Relaxed surfaces of WRu15Ti16 (Fm-3m)

Miller indices refer to the conventional cell with roughly a = 12.3 Å. A slab's termination, or an adsorbate's site, needn't be the most stable one. Unless it was free, the lattice is the bulk crystal's, which may come from another functional.

A (110) slab (45 Ru, 48 Ti and 3 W atoms), relaxed in r2SCAN with the first 32 atoms held:
96
Lattice="8.6892 0 0 0 12.2884 0 0 0 25.6173" pbc="T T F"
Ru 0 0 11.715
Ru 4.345 0 11.715
Ti 2.175 1.534 11.715
Ti 6.514 1.534 11.715
Ru 4.345 3.05 11.715
Ru 0 3.072 11.715
Ti 2.172 4.608 11.715
Ti 6.518 4.608 11.715
Ru 0 6.144 11.715
W 4.345 6.144 11.715
Ti 2.172 7.681 11.715
Ti 6.518 7.681 11.715
Ru 0 9.216 11.715
Ru 4.345 9.239 11.715
Ti 2.175 10.754 11.715
Ti 6.514 10.754 11.715
Ru 2.188 0 13.871
Ru 6.501 0 13.871
Ti 0 1.537 13.886
Ti 4.345 1.534 13.884
Ru 2.172 3.072 13.887
Ru 6.517 3.072 13.887
Ti 0 4.61 13.889
Ti 4.345 4.608 13.888
Ru 2.157 6.144 13.903
Ru 6.533 6.144 13.903
Ti 0 7.678 13.889
Ti 4.345 7.681 13.888
Ru 2.172 9.216 13.887
Ru 6.517 9.216 13.887
Ti 0 10.752 13.886
Ti 4.345 10.754 13.884
W 0 0 7.314
Ti 2.179 1.542 7.391
Ti 6.51 1.542 7.391
Ti 2.161 4.604 7.385
Ti 6.529 4.604 7.385
Ti 2.161 7.685 7.385
Ti 6.529 7.685 7.385
Ti 2.179 10.747 7.391
Ti 6.51 10.747 7.391
Ru 4.345 0 7.535
Ru 0 3.051 7.5
Ru 4.345 3.069 7.524
Ru 0 6.144 7.495
Ru 4.345 6.144 7.506
Ru 0 9.237 7.5
Ru 4.345 9.219 7.524
Ti 0 1.541 9.519
Ti 4.345 1.537 9.527
Ti 0 4.616 9.523
Ti 4.345 4.612 9.514
Ru 2.156 6.144 9.531
Ru 6.533 6.144 9.531
Ti 0 7.672 9.523
Ti 4.345 7.677 9.514
Ti 0 10.747 9.519
Ti 4.345 10.752 9.527
Ru 2.15 0 9.55
Ru 6.539 0 9.55
Ru 2.165 3.074 9.551
Ru 6.524 3.074 9.551
Ru 2.165 9.215 9.551
Ru 6.524 9.215 9.551
Ru 4.345 0 16.043
W 0 0 16.058
Ti 2.178 1.544 16.084
Ti 6.511 1.544 16.084
Ru 0 3.099 16.05
Ru 4.345 3.074 16.051
Ti 2.169 4.611 16.082
Ti 6.52 4.611 16.082
Ru 0 6.144 16.063
Ru 4.345 6.144 16.056
Ti 2.169 7.677 16.082
Ti 6.52 7.677 16.082
Ru 0 9.19 16.05
Ru 4.345 9.215 16.051
Ti 2.178 10.744 16.084
Ti 6.511 10.744 16.084
Ru 2.205 0 18.11
Ru 6.484 0 18.11
Ru 2.179 3.08 18.092
Ru 6.511 3.08 18.092
Ru 2.178 6.144 18.088
Ru 6.511 6.144 18.088
Ru 2.179 9.209 18.092
Ru 6.511 9.209 18.092
Ti 0 1.534 18.221
Ti 4.345 1.545 18.204
Ti 0 4.609 18.212
Ti 4.345 4.609 18.216
Ti 0 7.679 18.212
Ti 4.345 7.679 18.216
Ti 4.345 10.744 18.204
Ti 0 10.754 18.221

A (111) slab (30 Ru, 32 Ti and 2 W atoms), relaxed in r2SCAN with the first 24 atoms held:
64
Lattice="8.6892 0 0 -4.3446 7.5251 0 0 0 28.0546" pbc="T T F"
W 0 0 11.803
Ru 4.345 0 11.803
Ru -2.172 3.763 11.803
Ru 2.172 3.763 11.803
Ti 0 2.509 12.69
Ti 4.345 2.508 12.693
Ti -2.172 6.27 12.69
Ti 2.172 6.27 12.69
Ru 2.188 1.263 13.59
Ru 6.501 1.263 13.59
Ru 0 5.017 13.577
Ru 4.345 4.999 13.59
Ti 0 0 14.465
Ti 4.345 0.003 14.465
Ti 2.175 3.761 14.465
Ti 6.514 3.761 14.465
Ru 0 2.508 15.351
Ru 4.345 2.508 15.351
Ru -2.172 6.271 15.351
Ru 2.172 6.271 15.351
Ti 2.175 1.256 16.236
Ti 6.514 1.256 16.236
Ti 0 5.017 16.237
Ti 4.345 5.014 16.236
Ti 0 2.506 7.53
Ti 4.345 2.508 7.523
Ti -2.174 6.272 7.53
Ti 2.174 6.272 7.53
Ru 0 5.017 8.336
Ru 2.179 1.258 8.354
Ru 6.51 1.258 8.354
Ru 4.345 5.009 8.354
Ti 0 0 9.095
Ti 4.345 0 9.087
Ti -2.173 3.762 9.087
Ti 2.173 3.762 9.087
Ru 0 2.527 10.002
Ru 4.345 2.508 10.008
Ru -2.156 6.262 10.002
Ru 2.156 6.262 10.002
Ti 2.176 1.256 10.913
Ti 6.514 1.256 10.913
Ti 0 5.017 10.908
Ti 4.345 5.013 10.913
Ru -2.169 3.764 17.136
Ru 2.169 3.764 17.136
Ru 0 7.522 17.136
Ru 0 0 17.155
Ti 0 2.49 18.019
Ti 4.345 2.508 17.954
Ti -2.188 6.28 18.019
Ti 2.188 6.28 18.019
Ru 2.13 1.23 18.908
Ru 6.559 1.23 18.908
Ru 4.345 5.066 18.908
W 0 5.017 19.283
Ti 0 0 19.743
Ti 4.345 0.196 19.744
Ti 2.342 3.664 19.744
Ti 6.347 3.664 19.744
Ru 0 2.837 20.391
Ru -1.888 6.107 20.391
Ru 1.888 6.107 20.391
Ru 4.345 2.508 20.464

A (311) slab (45 Ru, 48 Ti and 3 W atoms), relaxed in r2SCAN with the first 36 atoms held:
96
Lattice="8.6892 0 0 -4.3446 14.4095 0 0 0 25.8566" pbc="T T F"
Ti 0 1.31 11.076
Ti 4.345 1.313 11.075
Ti -2.173 8.515 11.075
Ti 2.173 8.515 11.075
Ru 2.188 5.881 11.532
Ru 6.501 5.881 11.532
Ru 0 13.1 11.539
Ru 4.345 13.09 11.559
Ti 2.175 3.276 12
Ti 6.514 3.276 12
Ti 0 10.481 12.002
Ti 4.345 10.481 12.005
Ru 2.172 0.655 12.465
Ru 6.517 0.655 12.465
W 0 7.86 12.465
Ru 4.345 7.86 12.465
Ti 0 5.239 12.928
Ti 4.345 5.238 12.925
Ti -2.175 12.444 12.93
Ti 2.175 12.444 12.93
Ru 0 2.62 13.391
Ru 4.345 2.629 13.371
Ru -2.188 9.839 13.398
Ru 2.188 9.839 13.398
Ti 4.345 0 13.854
Ti -2.173 7.205 13.855
Ti 2.173 7.205 13.855
Ti 4.345 14.406 13.855
Ru 2.172 4.585 14.318
Ru 6.517 4.585 14.318
Ru 0 11.79 14.318
Ru 4.345 11.79 14.318
Ti 2.172 1.965 14.78
Ti 6.518 1.965 14.78
Ti 0 9.17 14.781
Ti 4.345 9.173 14.78
Ti 2.239 0.62 7.473
Ti 6.45 0.62 7.473
Ru 0 5.169 8.068
Ru 4.345 5.172 8.06
Ru -2.17 12.472 8.073
Ru 2.17 12.472 8.073
Ti 0 2.681 8.366
Ti 4.345 2.752 8.391
Ti -2.186 9.853 8.393
Ti 2.186 9.853 8.393
W 0 0.04 8.675
Ru 4.345 0.122 8.741
Ru -2.165 7.317 8.932
Ru 2.165 7.317 8.932
Ti 2.16 4.652 9.173
Ti 6.529 4.652 9.173
Ti 4.345 11.79 9.166
Ti 0 11.857 9.199
Ru 2.178 1.992 9.64
Ru 6.511 1.992 9.64
Ru 0 9.259 9.654
Ru 4.345 9.25 9.689
Ti 0 6.602 10.109
Ti 4.345 6.594 10.097
Ti -2.187 13.738 10.154
Ti 2.187 13.738 10.154
Ru 0 3.915 10.639
Ru 4.345 3.918 10.632
Ru -2.173 11.119 10.632
Ru 2.173 11.119 10.632
Ru 0 6.56 15.239
Ru 4.345 6.568 15.221
Ru -2.184 13.755 15.214
Ru 2.184 13.755 15.214
Ti 0 3.968 15.692
Ti 4.345 3.966 15.705
Ti -2.173 11.086 15.747
Ti 2.173 11.086 15.747
Ru 0 1.292 16.204
W 4.345 1.281 16.245
Ru -2.17 8.434 16.178
Ru 2.17 8.434 16.178
Ti 2.172 5.845 16.699
Ti 6.517 5.845 16.699
Ti 0 13.023 16.692
Ti 4.345 13.023 16.677
Ru 0 10.394 16.918
Ru 4.345 10.357 16.909
Ru 2.147 3.169 17.133
Ru 6.542 3.169 17.133
Ti 2.152 0.537 17.501
Ti 6.538 0.537 17.501
Ti 0 7.828 17.454
Ti 4.345 7.82 17.464
Ru 0 5.231 17.786
Ru 4.345 5.244 17.771
Ru -2.192 12.486 17.785
Ru 2.192 12.486 17.785
Ti 0 2.681 18.327
Ti 4.345 2.688 18.362

A (331) slab (60 Ru, 64 Ti and 4 W atoms), relaxed in r2SCAN with the first 44 atoms held:
128
Lattice="8.6892 0 0 4.3446 18.9378 0 0 0 26.0371" pbc="T T F"
Ti 4.345 14.949 11.249
Ti 2.172 5.481 11.252
Ti 6.518 5.481 11.252
Ti 8.689 14.951 11.251
Ru 4.345 3.965 11.609
Ru 8.689 3.987 11.604
Ru 6.501 13.452 11.589
Ru 10.877 13.452 11.589
Ti 2.175 2.49 11.957
Ti 6.514 2.49 11.957
Ti 4.345 11.962 11.953
Ti 8.689 11.96 11.956
Ru 4.345 0.997 12.309
Ru 8.689 0.997 12.309
Ru 6.517 10.466 12.309
Ru 10.862 10.466 12.309
Ti 4.345 8.971 12.662
Ti 8.689 8.969 12.664
Ti 6.519 18.441 12.661
Ti 10.859 18.441 12.661
Ru 2.157 7.479 13.029
Ru 6.533 7.479 13.029
Ru 4.345 16.944 13.013
Ru 8.689 16.966 13.008
Ti 4.345 5.98 13.367
Ti 8.689 5.983 13.368
Ti 6.516 15.45 13.366
Ti 10.862 15.45 13.366
Ru 2.172 4.485 13.718
Ru 6.517 4.485 13.718
Ru 4.345 13.954 13.718
W 8.689 13.954 13.718
Ti 4.345 2.988 14.069
Ti 8.689 2.991 14.07
Ti 6.516 12.459 14.071
Ti 10.862 12.459 14.071
Ru 2.188 1.491 14.408
Ru 6.501 1.491 14.408
Ru 8.689 10.942 14.428
Ru 4.345 10.964 14.423
Ti 0 -0.001 14.775
Ti 4.345 0.001 14.773
Ti 6.519 9.467 14.776
Ti 10.859 9.467 14.776
Ru 8.69 2.76 7.584
Ru 4.345 2.891 7.654
Ti 2.174 1.479 7.843
Ti 6.517 1.478 7.844
Ti 4.344 10.967 7.921
Ti 8.689 10.963 7.91
W 4.345 18.867 8.062
Ru 6.53 9.527 8.259
Ru 10.847 9.527 8.259
Ru 8.689 18.922 8.255
Ti 4.344 7.926 8.446
Ti 8.689 7.95 8.469
Ti 6.537 17.383 8.463
Ti 10.842 17.384 8.463
Ru 2.144 6.462 8.898
Ru 6.544 6.462 8.899
Ru 4.344 15.93 8.912
Ru 8.689 15.923 8.943
Ti 4.344 4.95 9.139
Ti 6.501 14.414 9.112
Ti 10.877 14.414 9.112
Ti 8.689 4.939 9.15
Ru 2.159 3.483 9.522
Ru 6.531 3.484 9.522
Ru 4.345 12.894 9.534
Ru 8.689 12.891 9.54
Ti 4.345 1.976 9.846
Ti 8.689 1.979 9.842
Ti 6.519 11.479 9.821
Ti 10.859 11.479 9.821
Ru 2.152 0.475 10.212
Ru 6.537 0.475 10.212
Ru 4.344 9.979 10.202
Ru 8.689 9.957 10.21
Ti 2.17 8.471 10.526
Ti 6.519 8.471 10.526
Ti 4.345 17.907 10.526
Ti 8.689 17.913 10.537
W 4.345 6.978 10.904
Ru 8.689 6.979 10.913
Ru 6.512 16.426 10.91
Ru 10.866 16.427 10.91
Ru 4.345 7.991 15.122
Ru 8.689 7.988 15.129
Ru 6.513 17.442 15.119
Ru 10.866 17.442 15.119
Ti 2.169 6.515 15.498
Ti 6.521 6.515 15.498
Ti 4.345 15.951 15.498
Ti 8.689 15.955 15.505
Ru 4.345 5.002 15.815
Ru 8.689 5.01 15.811
Ru 6.503 14.469 15.836
Ru 10.876 14.469 15.836
Ti 2.167 3.511 16.182
Ti 6.522 3.511 16.182
Ti 4.345 12.943 16.211
Ti 8.689 12.95 16.208
Ru 4.345 2.018 16.505
Ru 6.509 11.527 16.48
Ru 10.87 11.527 16.48
W 8.689 1.977 16.584
Ti 2.211 0.53 16.902
Ti 6.479 0.53 16.902
Ti 4.345 10.014 16.915
Ti 8.689 10.018 16.908
Ru 2.177 8.502 17.09
Ru 6.512 8.502 17.09
Ru 8.689 17.947 17.108
Ru 4.345 17.95 17.122
Ti 4.345 7.037 17.584
Ti 8.689 7.048 17.581
Ti 6.502 16.484 17.563
Ti 10.877 16.484 17.563
Ru 2.177 5.523 17.772
Ru 6.512 5.523 17.772
Ru 4.345 14.9 17.784
Ru 8.69 14.916 17.776
Ti 4.345 4.02 18.149
Ti 6.52 13.461 18.116
Ti 10.858 13.461 18.116
Ti 8.689 4.046 18.205
Ru 2.156 2.592 18.406
Ru 6.534 2.592 18.406

A (210) slab (60 Ru, 64 Ti and 4 W atoms), relaxed in r2SCAN with the first 48 atoms held:
128
Lattice="12.2884 0 0 -6.1442 13.7389 0 0 0 25.0649" pbc="T T F"
Ti -1.534 4.809 10.827
Ti 1.534 4.809 10.827
Ti 4.608 4.808 10.824
Ti 7.681 4.808 10.824
Ti -4.608 11.677 10.825
Ti -1.534 11.68 10.824
Ti 1.534 11.68 10.824
Ti 4.608 11.677 10.825
Ru 3.072 2.748 11.512
Ru 6.144 2.728 11.502
Ru 9.216 2.748 11.512
Ru 0 2.768 11.522
Ru -3.072 9.617 11.512
Ru 0 9.617 11.512
Ru 3.072 9.617 11.512
Ru 6.144 9.617 11.512
Ti 1.537 0.687 12.199
Ti 4.61 0.686 12.196
Ti 7.678 0.686 12.196
Ti 10.752 0.687 12.199
Ti -1.534 7.554 12.199
Ti 1.534 7.554 12.199
Ti 4.608 7.557 12.198
Ti 7.681 7.557 12.198
Ru 0 5.496 12.886
Ru 3.05 5.496 12.886
W 6.144 5.496 12.886
Ru 9.239 5.496 12.886
Ru -3.072 12.365 12.886
Ru 0 12.375 12.866
Ru 3.072 12.365 12.886
Ru 6.144 12.355 12.905
Ti -1.534 3.437 13.572
Ti 1.534 3.437 13.572
Ti 4.608 3.434 13.573
Ti 7.681 3.434 13.573
Ti -1.537 10.304 13.572
Ti 1.537 10.304 13.572
Ti 4.61 10.305 13.575
Ti 7.678 10.305 13.575
Ru 0 8.223 14.249
Ru 0 1.374 14.259
Ru 3.072 1.374 14.259
Ru 6.144 1.374 14.259
Ru 9.216 1.374 14.259
Ru -3.072 8.243 14.259
Ru 3.072 8.243 14.259
Ru 6.144 8.263 14.269
Ru 6.144 1.247 7.631
Ru 0 1.306 7.6
Ru 3.091 1.256 7.63
Ru 9.197 1.256 7.63
Ru -2.912 8.104 7.61
Ru 2.912 8.104 7.61
Ru 6.144 8.118 7.612
W 0 8.616 7.563
Ti -1.528 6.203 8.117
Ti 1.528 6.203 8.117
Ti 4.606 6.206 8.107
Ti 7.683 6.206 8.107
Ti -4.606 13.084 8.117
Ti -1.526 13.057 8.107
Ti 1.526 13.057 8.107
Ti 4.606 13.084 8.117
Ru 0 4.244 8.842
Ru 3.051 4.243 8.847
Ru 6.144 4.246 8.839
Ru 9.237 4.243 8.847
Ru 0 10.961 8.775
Ru -3.056 11.086 8.84
Ru 3.056 11.086 8.84
Ru 6.144 11.066 8.848
Ti 1.539 2.099 9.391
Ti 4.612 2.091 9.396
Ti 7.676 2.091 9.396
Ti 10.75 2.099 9.391
Ti 4.618 8.974 9.373
Ti 7.67 8.974 9.373
Ti -1.577 8.946 9.488
Ti 1.577 8.946 9.488
W 0 0.017 10.175
Ru 3.1 0.005 10.184
Ru 9.189 0.005 10.184
Ru 0 6.907 10.153
Ru 3.077 6.875 10.182
Ru 6.144 6.893 10.163
Ru 9.211 6.875 10.182
Ru 0 13.725 10.166
Ti -1.537 6.174 14.896
Ti 1.537 6.174 14.896
Ti 4.611 6.171 14.898
Ti 7.677 6.171 14.898
Ti -4.609 13.039 14.896
Ti -1.539 13.038 14.91
Ti 1.539 13.038 14.91
Ti 4.609 13.039 14.896
Ru 0 4.072 15.662
Ru 3.066 4.067 15.67
Ru 6.144 4.054 15.693
Ru 9.222 4.067 15.67
Ru -3.098 10.936 15.67
Ru 3.098 10.936 15.67
Ru 6.144 10.941 15.681
W 0 10.952 15.686
Ti 1.532 1.987 16.339
Ti 4.594 1.985 16.326
Ti 7.694 1.985 16.326
Ti 10.756 1.987 16.339
Ti 4.615 8.856 16.339
Ti 7.673 8.856 16.339
Ti -1.55 8.862 16.351
Ti 1.55 8.862 16.351
Ru 0 6.749 16.891
Ru 3.066 6.752 16.894
Ru 6.144 6.763 16.894
Ru 9.222 6.752 16.894
Ru -3.079 13.647 16.879
Ru 3.079 13.647 16.879
Ru 6.144 13.642 16.872
Ru 0 13.663 16.918
Ti -1.537 4.969 17.56
Ti 1.537 4.969 17.56
Ti 4.608 4.973 17.562
Ti 7.681 4.973 17.562
Ti -4.613 11.832 17.551
Ti -1.542 11.848 17.596
Ti 1.542 11.848 17.596
Ti 4.613 11.832 17.551
